Relaxed structures: F-43m BeS(111)B on P63/mmc MoTe2(0001)

4 cells of BeS(111)B on 4 of MoTe2(0001), with [01-1] along [11-20]; the film is strained by +3.1% and +3.1% in the plane and −1.0% along its normal. The learned potential PET-MAD placed the film on the substrate, for up to three pairs of terminations. DFT then relaxed up to 6 Å on each side of the interface, with the rest of the substrate held and the rest of the film rigid, and the same atoms of each slab alone.

The interface (32 Be, 16 Mo, 32 S and 32 Te atoms), relaxed in r2SCAN+rVV10:
112
Lattice="7.0916 0 0 -3.5458 6.1415 0 0 0 61.44" pbc="T T F"
Te 1.768 1.024 6.934
Te 5.314 1.024 6.934
Te -0.005 4.094 6.934
Te 3.541 4.094 6.934
Mo -0.007 2.048 8.724
Mo 3.539 2.048 8.724
Mo -1.78 5.119 8.724
Mo 1.766 5.119 8.724
Te 1.767 1.024 10.518
Te 5.313 1.024 10.518
Te -0.006 4.094 10.518
Te 3.54 4.094 10.518
Te 0 2.047 13.996
Te 3.546 2.047 13.996
Te -1.773 5.118 13.996
Te 1.773 5.118 13.996
Mo 1.773 1.024 15.791
Mo 5.319 1.024 15.791
Mo 0 4.094 15.791
Mo 3.546 4.094 15.791
Te 0 2.047 17.586
Te 3.546 2.047 17.586
Te -1.773 5.118 17.586
Te 1.773 5.118 17.586
Te 1.773 1.024 21.115
Te 5.319 1.024 21.115
Te 0 4.094 21.115
Te 3.546 4.094 21.115
Mo 0 2.047 22.911
Mo 3.546 2.047 22.911
Mo -1.773 5.118 22.911
Mo 1.773 5.118 22.911
Te 1.773 1.024 24.706
Te 5.319 1.024 24.706
Te 0 4.094 24.706
Te 3.546 4.094 24.706
Te -0.019 2.047 28.151
Te 3.527 2.049 28.182
Te -1.794 5.121 28.151
Te 1.756 5.121 28.151
Mo -0.019 4.096 29.943
Mo 1.729 1.012 29.957
Mo 5.323 1.012 29.957
Mo 3.526 4.124 29.957
Te 3.525 2.049 31.686
Te -0.02 2.055 31.755
Te -1.787 5.117 31.755
Te 1.748 5.117 31.755
Be 3.515 2.047 34.21
S 3.514 0.087 34.987
S 1.818 3.026 34.986
S 5.211 3.026 34.987
S 3.514 6.141 35.003
Be -0.032 4.094 35.594
Be 1.657 0.975 35.753
Be 5.37 0.975 35.754
Be 3.514 4.19 35.753
S -0.033 4.093 37.72
S 1.738 1.022 37.837
S 5.288 1.022 37.837
S 3.513 4.096 37.837
Be -0.033 2.043 38.471
Be 3.513 2.047 38.481
Be -1.809 5.119 38.471
Be 1.743 5.119 38.471
S -0.033 2.047 40.58
S 3.513 2.047 40.58
S -1.806 5.117 40.58
S 1.74 5.117 40.58
Be 3.513 0 41.254
Be 7.058 0 41.254
Be 1.74 3.07 41.254
Be 5.285 3.07 41.254
S 3.513 -0.001 43.36
S 7.058 -0.001 43.36
S 1.74 3.07 43.36
S 5.285 3.07 43.36
Be 1.74 1.023 44.034
Be 5.285 1.023 44.034
Be -0.033 4.094 44.034
Be 3.513 4.094 44.034
S 1.74 1.023 46.14
S 5.285 1.023 46.14
S -0.033 4.094 46.14
S 3.513 4.094 46.14
Be -0.033 2.047 46.814
Be 3.513 2.047 46.814
Be -1.806 5.118 46.814
Be 1.74 5.118 46.814
S -0.033 2.047 48.92
S 3.513 2.047 48.92
S -1.806 5.117 48.92
S 1.74 5.117 48.92
Be 3.513 0 49.594
Be 7.058 0 49.594
Be 1.74 3.07 49.594
Be 5.285 3.07 49.594
S 7.059 0.001 51.696
S 1.744 3.072 51.695
S 5.289 3.071 51.678
S -0.031 6.14 51.695
Be 1.742 1.024 52.319
Be 5.286 1.023 52.394
Be -0.028 4.094 52.394
Be 3.517 4.095 52.394
S 1.74 1.025 54.48
S 5.286 0.997 54.494
S -0.009 4.11 54.495
S 3.488 4.109 54.495
Be -0.137 2.107 54.57
Be 3.616 2.107 54.572
Be -1.808 4.999 54.572

The strained slab of F-43m BeS(111)B alone (32 Be and 32 S atoms), relaxed in r2SCAN+rVV10:
64
Lattice="7.0916 0 0 -3.5458 6.1415 0 0 0 33.6" pbc="T T F"
Be 3.506 2.044 6.803
S 3.506 0.065 7.178
S 1.793 3.034 7.178
S 5.22 3.033 7.178
S 3.506 6.139 7.201
Be -0.04 4.091 7.87
Be 1.621 0.956 7.968
Be 5.391 0.955 7.968
Be 3.506 4.221 7.968
S -0.04 4.092 9.972
S 1.731 1.02 10.057
S 5.281 1.02 10.057
S 3.506 4.094 10.057
Be -0.04 2.035 10.701
Be 3.506 2.045 10.707
Be -1.821 5.12 10.701
Be 1.742 5.12 10.701
S -0.04 2.044 12.807
S 3.506 2.044 12.807
S -1.813 5.115 12.807
S 1.733 5.115 12.807
Be 1.733 3.068 13.481
Be 5.279 3.068 13.481
Be -0.04 6.139 13.481
Be 3.506 6.139 13.481
S 1.733 3.068 15.587
S 5.279 3.068 15.587
S -0.04 6.139 15.587
S 3.506 6.139 15.587
Be 1.733 1.021 16.261
Be 5.279 1.021 16.261
Be -0.04 4.092 16.261
Be 3.506 4.092 16.261
S 1.733 1.021 18.367
S 5.279 1.021 18.367
S -0.04 4.091 18.367
S 3.506 4.091 18.367
Be -0.04 2.045 19.041
Be 3.506 2.045 19.041
Be -1.813 5.115 19.041
Be 1.733 5.115 19.041
S -0.04 2.044 21.147
S 3.506 2.044 21.147
S -1.813 5.115 21.147
S 1.733 5.115 21.147
Be 1.733 3.068 21.821
Be 5.279 3.068 21.821
Be -0.04 6.139 21.821
Be 3.506 6.139 21.821
S 1.738 3.07 23.923
S 5.282 3.069 23.905
S -0.038 6.137 23.923
S 3.507 6.14 23.923
Be 1.736 1.022 24.546
Be 5.28 1.021 24.621
Be -0.034 4.091 24.621
Be 3.511 4.093 24.622
S 1.733 1.023 26.707
S 5.279 0.995 26.721
S -0.015 4.107 26.722
S 3.481 4.106 26.722
Be -0.144 2.105 26.797
Be 3.609 2.105 26.799
Be -1.814 4.997 26.799

The interface (32 Be, 16 Mo, 32 S and 32 Te atoms), relaxed in r2SCAN+rVV10:
112
Lattice="7.0916 0 0 -3.5458 6.1415 0 0 0 64" pbc="T T F"
Te 1.768 1.024 6.842
Te 5.314 1.024 6.842
Te -0.005 4.094 6.842
Te 3.541 4.094 6.842
Mo -0.007 2.048 8.632
Mo 3.539 2.048 8.632
Mo -1.78 5.119 8.632
Mo 1.766 5.119 8.632
Te 1.767 1.024 10.425
Te 5.313 1.024 10.425
Te -0.006 4.094 10.425
Te 3.54 4.094 10.425
Te 0 2.047 13.903
Te 3.546 2.047 13.903
Te -1.773 5.118 13.903
Te 1.773 5.118 13.903
Mo 1.773 1.024 15.699
Mo 5.319 1.024 15.699
Mo 0 4.094 15.699
Mo 3.546 4.094 15.699
Te 0 2.047 17.494
Te 3.546 2.047 17.494
Te -1.773 5.118 17.494
Te 1.773 5.118 17.494
Te 1.773 1.024 21.023
Te 5.319 1.024 21.023
Te 0 4.094 21.023
Te 3.546 4.094 21.023
Mo 0 2.047 22.818
Mo 3.546 2.047 22.818
Mo -1.773 5.118 22.818
Mo 1.773 5.118 22.818
Te 1.773 1.024 24.614
Te 5.319 1.024 24.614
Te 0 4.094 24.614
Te 3.546 4.094 24.614
Te 0.075 2.045 28.039
Te 3.621 2.039 28.028
Te -1.694 5.107 28.039
Te 1.842 5.106 28.039
Mo 1.851 1.017 29.823
Mo 5.393 1.016 29.823
Mo 0.075 4.086 29.842
Mo 3.622 4.083 29.823
Te 0.078 2.026 31.618
Te 3.624 2.038 31.611
Te -1.708 5.117 31.619
Te 1.861 5.115 31.617
S -1.615 3.062 34.928
S 1.919 3.062 34.927
S 0.152 6.122 34.927
Be 2.331 1.245 35.714
Be 5.067 1.244 35.713
Be 3.698 3.614 35.714
Be 0.153 4.082 35.661
S 1.911 1.002 37.736
S 5.493 1 37.734
S 3.701 4.102 37.736
S 0.155 4.082 37.769
Be 3.703 2.034 38.42
Be 0.156 2.057 38.401
Be -1.598 5.095 38.402
Be 1.91 5.095 38.401
S 0.156 2.035 40.516
S 3.702 2.035 40.516
S -1.617 5.106 40.516
S 1.929 5.106 40.516
Be -1.617 3.059 41.19
Be 1.929 3.059 41.19
Be -3.39 6.13 41.19
Be 0.156 6.13 41.19
S -1.617 3.059 43.296
S 1.929 3.059 43.296
S -3.39 6.13 43.296
S 0.156 6.13 43.296
Be 1.929 1.012 43.97
Be 5.475 1.012 43.97
Be 0.156 4.083 43.97
Be 3.702 4.083 43.97
S 1.929 1.012 46.077
S 5.475 1.012 46.077
S 0.156 4.083 46.077
S 3.702 4.083 46.077
Be 0.156 2.035 46.751
Be 3.702 2.035 46.751
Be -1.617 5.106 46.751
Be 1.929 5.106 46.751
S 0.156 2.035 48.857
S 3.702 2.035 48.857
S -1.617 5.106 48.857
S 1.929 5.106 48.857
Be -1.617 3.059 49.531
Be 1.929 3.059 49.531
Be -3.39 6.13 49.531
Be 0.156 6.13 49.531
S -3.387 6.133 51.639
S -1.611 3.062 51.657
S 1.931 3.062 51.656
S 0.16 6.129 51.656
Be 1.931 1.012 52.283
Be 5.479 1.013 52.285
Be 0.16 4.084 52.269
Be 3.706 4.087 52.286
S 1.943 1.02 54.429
S 5.468 1.021 54.435
S 3.707 4.075 54.437
S 0.161 4.085 54.49
Be 0.16 1.983 54.662
Be -1.659 5.136 54.663
Be 1.981 5.137 54.66
Be 3.7 2.035 55.402
S 3.691 2.022 57.272

The strained slab of F-43m BeS(111)B alone (32 Be and 32 S atoms), relaxed in r2SCAN+rVV10:
64
Lattice="7.0916 0 0 -3.5458 6.1415 0 0 0 35.84" pbc="T T F"
S -1.597 3.06 6.739
S 1.941 3.059 6.738
S 0.171 6.124 6.739
Be 2.353 1.246 7.532
Be 5.081 1.246 7.532
Be 3.717 3.608 7.533
Be 0.172 4.081 7.482
S 1.928 1 9.558
S 5.506 1 9.558
S 0.172 4.081 9.594
S 3.717 4.099 9.558
Be 3.717 2.033 10.248
Be 0.171 2.056 10.227
Be -1.582 5.093 10.228
Be 1.925 5.093 10.228
S 0.172 2.033 12.341
S 3.718 2.033 12.341
S -1.601 5.104 12.341
S 1.945 5.104 12.341
Be -1.601 3.057 13.015
Be 1.945 3.057 13.015
Be -3.374 6.128 13.015
Be 0.172 6.128 13.015
S -1.601 3.057 15.121
S 1.945 3.057 15.121
S -3.374 6.127 15.121
S 0.172 6.127 15.121
Be 1.945 1.01 15.795
Be 5.491 1.01 15.795
Be 0.172 4.08 15.795
Be 3.718 4.08 15.795
S 1.945 1.009 17.901
S 5.491 1.009 17.901
S 0.172 4.08 17.901
S 3.718 4.08 17.901
Be 0.172 2.033 18.575
Be 3.718 2.033 18.575
Be -1.601 5.104 18.575
Be 1.945 5.104 18.575
S 0.172 2.033 20.681
S 3.718 2.033 20.681
S -1.601 5.104 20.681
S 1.945 5.104 20.681
Be -1.601 3.057 21.355
Be 1.945 3.057 21.355
Be -3.374 6.128 21.355
Be 0.172 6.128 21.355
S -1.595 3.06 23.481
S 1.947 3.06 23.48
S -3.371 6.13 23.463
S 0.176 6.127 23.481
Be 1.947 1.01 24.107
Be 5.495 1.011 24.11
Be 0.176 4.082 24.094
Be 3.722 4.084 24.11
S 1.959 1.017 26.253
S 5.484 1.019 26.26
S 0.177 4.082 26.315
S 3.723 4.073 26.261
Be 0.176 1.98 26.486
Be -1.643 5.133 26.487
Be 1.997 5.135 26.484
Be 3.716 2.033 27.227
S 3.707 2.02 29.096
